Relaxed surfaces of Nb2RuIr3 (Cmmm)

Miller indices refer to the conventional cell with roughly a = 3.9 Å, b = 12.1 Å, c = 3.9 Å. A slab's termination, or an adsorbate's site, needn't be the most stable one. Unless it was free, the lattice is the bulk crystal's, which may come from another functional.

A (131) slab (12 Ir, 8 Nb and 4 Ru atoms), relaxed in RPBE:
24
Lattice="5.5588 0 0 1.3758 7.3484 0 0 0 21.8043" pbc="T T F"
Ru 1.445 4.222 7.538
Ir 4.153 4.176 7.527
Nb 5.552 6.504 7.473
Ir 2.784 6.615 7.508
Ir 5.483 1.69 7.587
Nb 2.693 1.83 7.603
Nb 2.837 4.961 9.621
Ir 5.616 5.095 9.713
Ir 2.828 0.197 9.774
Nb 0.066 0.295 9.773
Ir 1.428 2.64 9.792
Ru 4.195 2.613 9.758
Ru 1.401 1.046 12.046
Ir 4.168 1.018 12.012
Nb 5.53 3.363 12.031
Ir 2.768 3.461 12.031
Ir 1.355 5.912 12.092
Nb 4.135 6.046 12.184
Nb 2.903 1.828 14.201
Ir 5.672 1.969 14.218
Ir 4.188 4.392 14.296
Nb 1.419 4.503 14.332
Ir 2.819 6.831 14.277
Ru 5.526 6.785 14.266

A (131) slab with H added as an adsorbate (1 H, 12 Ir, 8 Nb and 4 Ru atoms), relaxed in RPBE with the first 12 atoms held:
25
Lattice="5.5588 0 0 1.3758 7.3484 0 0 0 21.8043" pbc="T T F"
Nb 5.552 6.504 6.223
Ir 5.483 1.69 6.337
Ru 1.445 4.222 6.288
Ir 4.153 4.176 6.277
Ir 2.784 6.615 6.258
Nb 2.693 1.83 6.353
Nb 2.837 4.961 8.371
Ir 2.828 0.197 8.524
Nb 0.066 0.295 8.523
Ir 1.428 2.64 8.542
Ru 4.195 2.613 8.508
Ir 5.616 5.095 8.463
Ru 1.401 1.05 10.803
Ir 4.175 1.028 10.773
Nb 5.515 3.365 10.776
Ir 2.752 3.455 10.798
Ir 1.364 5.926 10.823
Nb 4.138 6.052 10.917
Nb 2.903 1.812 12.965
Ir 5.627 1.923 12.998
Ir 4.21 4.397 13.021
Ir 2.821 6.793 13.02
Ru 5.531 6.772 13.005
Nb 1.413 4.51 13.063
H 1.196 2.592 14.145

A (131) slab with H added as an adsorbate (1 H, 12 Ir, 8 Nb and 4 Ru atoms), relaxed in RPBE with the first 12 atoms held:
25
Lattice="5.5588 0 0 1.3758 7.3484 0 0 0 21.8043" pbc="T T F"
Nb 5.552 6.504 6.223
Ir 5.483 1.69 6.337
Ru 1.445 4.222 6.288
Ir 4.153 4.176 6.277
Ir 2.784 6.615 6.258
Nb 2.693 1.83 6.353
Nb 2.837 4.961 8.371
Ir 2.828 0.197 8.524
Nb 0.066 0.295 8.523
Ir 1.428 2.64 8.542
Ru 4.195 2.613 8.508
Ir 5.616 5.095 8.463
Ru 1.391 1.05 10.801
Ir 4.167 1.01 10.761
Nb 5.513 3.361 10.771
Ir 2.757 3.464 10.78
Ir 1.347 5.913 10.842
Nb 4.13 6.052 10.955
Nb 2.902 1.859 12.937
Ir 5.673 1.99 12.973
Ir 4.166 4.382 13.047
Ru 5.541 6.777 13.036
Nb 1.396 4.492 13.077
Ir 2.792 6.832 13.053
H 2.714 0.018 14.157

A (131) slab with H added as an adsorbate (1 H, 12 Ir, 8 Nb and 4 Ru atoms), relaxed in RPBE with the first 12 atoms held:
25
Lattice="5.5588 0 0 1.3758 7.3484 0 0 0 21.8043" pbc="T T F"
Nb 5.552 6.504 6.223
Ir 5.483 1.69 6.337
Ru 1.445 4.222 6.288
Ir 4.153 4.176 6.277
Ir 2.784 6.615 6.258
Nb 2.693 1.83 6.353
Nb 2.837 4.961 8.371
Ir 2.828 0.197 8.524
Nb 0.066 0.295 8.523
Ir 1.428 2.64 8.542
Ru 4.195 2.613 8.508
Ir 5.616 5.095 8.463
Ru 1.389 1.047 10.807
Ir 4.162 1.024 10.76
Nb 5.529 3.363 10.771
Ir 2.773 3.466 10.79
Ir 1.354 5.913 10.837
Nb 4.14 6.051 10.935
Nb 2.86 1.808 12.95
Ir 5.644 1.953 12.967
Ir 2.809 6.825 13.027
Ru 5.534 6.793 13.007
Ir 4.229 4.418 13.096
Nb 1.358 4.504 13.083
H 2.964 3.587 14.079

A (131) slab with N added as an adsorbate (12 Ir, 1 N, 8 Nb and 4 Ru atoms), relaxed in RPBE with the first 12 atoms held:
25
Lattice="5.5588 0 0 1.3758 7.3484 0 0 0 21.8043" pbc="T T F"
Nb 5.552 6.504 6.223
Ir 5.483 1.69 6.337
Ru 1.445 4.222 6.288
Ir 4.153 4.176 6.277
Ir 2.784 6.615 6.258
Nb 2.693 1.83 6.353
Nb 2.837 4.961 8.371
Ir 2.828 0.197 8.524
Nb 0.066 0.295 8.523
Ir 1.428 2.64 8.542
Ru 4.195 2.613 8.508
Ir 5.616 5.095 8.463
Ir 4.207 1.015 10.736
Ru 1.411 1.037 10.795
Ir 2.75 3.436 10.832
Nb 5.549 3.363 10.787
Ir 1.415 5.95 10.776
Nb 4.188 6.058 10.885
Ir 5.643 1.877 12.997
Ir 4.328 4.428 12.968
Ir 2.889 6.785 12.994
Ru 5.597 6.814 12.988
Nb 2.95 1.84 13.061
Nb 1.522 4.498 13.165
N 1.518 2.769 14.125

A (131) slab with N added as an adsorbate (12 Ir, 1 N, 8 Nb and 4 Ru atoms), relaxed in RPBE with the first 12 atoms held:
25
Lattice="5.5588 0 0 1.3758 7.3484 0 0 0 21.8043" pbc="T T F"
Nb 5.552 6.504 6.223
Ir 5.483 1.69 6.337
Ru 1.445 4.222 6.288
Ir 4.153 4.176 6.277
Ir 2.784 6.615 6.258
Nb 2.693 1.83 6.353
Nb 2.837 4.961 8.371
Ir 2.828 0.197 8.524
Nb 0.066 0.295 8.523
Ir 1.428 2.64 8.542
Ru 4.195 2.613 8.508
Ir 5.616 5.095 8.463
Ir 4.174 1.012 10.743
Ru 1.397 1.033 10.781
Nb 5.526 3.369 10.766
Ir 2.764 3.46 10.799
Ir 1.377 5.933 10.796
Nb 4.157 6.046 10.929
Ir 5.634 1.892 12.933
Ru 5.548 6.779 13.005
Ir 2.822 6.86 13.002
Nb 2.909 1.826 13.054
Ir 4.298 4.419 13.053
Nb 1.426 4.477 13.156
N 2.777 3.453 14.158
